Computed properties of Sc3AsS3 (Cm)

This crystal was derived from In3AsS3 (Cm; itself a constructed crystal) by replacing In by Sc.

The geometry is from HSE06 (VASP, 450 eV cutoff) under symmetry constraints. Single-point runs followed with G0W0@r2SCAN (VASP). Values from r2SCAN (VASP) follow a separate relaxation.

Computing times, on virtual CPUs of a shared Intel Xeon server
Method | k-points | One run
HSE06 (VASP) | 3×3×2 | 8.7 min on 4 CPUs
r2SCAN (VASP) | 7×7×4 | 6.2 min on 2 CPUs
v2-sregTM (VASP) | 7×7×4 | 5 min on 2 CPUs
sX-LDA (VASP) | 4×4×2 | 7.9 min on 16 CPUs
G0W0@r2SCAN (VASP) | 4×4×2 | 41 min on 16 CPUs
evGW0@r2SCAN (VASP) | 4×4×2 | 39 min on 16 CPUs
One run is the wall time to compute the 7-atom cell from scratch, at fixed geometry with those k-points, plus any analysis of its bands, orbitals and charges, which differs between methods. Semilocal runs correct the energies, forces and stresses of HSE06 (VASP) for a coarse k-mesh, and a single run's time leaves them out.

The G0W0@r2SCAN gap is rough, as its basis and k-mesh aren't fully converged. The formation energy's elemental references include the S8 molecule. Optical values are for the mean permittivity over polarisations, from direct transitions, broadened by 0.1 eV or more, and lack excitons, local fields and phonons. They have a k-mesh of their own (12×12×6), which can leave them a few per cent off. For G0W0@r2SCAN they come from the transitions of r2SCAN, all moved by the difference between the direct gaps, which can jump by a few tenths of an eV where that gap changes its k-point or its bands. For HSE06 they come from its own bands, often on a coarser mesh. The onset of absorption is not the band gap. In tests on known crystals, it was typically 23% too low in PBEsol and 8% too low in r2SCAN, but 9% too high with the hybrid HSE06. The HSE06 k-mesh is coarse, which can put its gap about 0.1 eV off.

data_Sc3AsS3
_symmetry_space_group_name_H-M 'Cm'
_symmetry_Int_Tables_number 8
_cell_length_a 13.758
_cell_length_b 4.158
_cell_length_c 7.248
_cell_angle_alpha 90
_cell_angle_beta 98.89
_cell_angle_gamma 90
loop_
_atom_site_label
_atom_site_fract_x
_atom_site_fract_y
_atom_site_fract_z
S1 0.8301 0 0.9575
S2 0.3288 0 0.4293
S3 0.0577 0 0.6772
As1 0.5797 0 0.1898
Sc1 0.0032 0 0.9935
Sc2 0.775 0 0.2475
Sc3 0.5081 0 0.5026

Method | Band gap (eV) | Formation energy (eV/atom) | Volume per atom (Å³) | Onset of strong absorption (10 per μm), in eV
HSE06 | 2.48 | −1.582 | 29.26 | 3.08
G0W0@r2SCAN | 3.03 | n/a | n/a | 3.56
r2SCAN | 1.91 | −1.623 | 28.89 | 2.75

In HSE06 the gap is indirect; the valence edge is mainly As p and Sc d. The self-consistent evGW0@r2SCAN in the program VASP gives a band gap of 3.30 eV. MS2 in the program GPAW has no result, as it didn't converge within the allowed steps.

At 0 K, PBEsol in the program VASP finds no imaginary vibration at the zone centre.